Relaxed structures: bilayer AgC2S2O6F6

The layers stand free in vacuum.

One layer alone (1 Ag, 2 C, 6 F, 6 O and 2 S atoms), relaxed in r2SCAN+rVV10:
17
Lattice="4.8786 0.0072 0 -2.4529 4.3235 0 0 0 34.56" pbc="T T F"
F -1.005 2.773 18.404
F 2.013 3.889 18.531
F 1.482 0.612 18.582
C -1.605 3.827 18.946
S -1.578 3.658 20.789
O 2.607 2.439 21.08
O -0.145 3.653 21.102
O 0.203 0.562 21.252
Ag 3.371 0.532 22.563
O 1.659 0.498 23.872
O -0.445 1.733 24.021
O 1.682 2.952 24.048
S 0.988 1.726 24.336
C 1.013 1.554 26.179
F 0.38 0.445 26.54
F 2.274 1.5 26.594
F 0.412 2.607 26.723
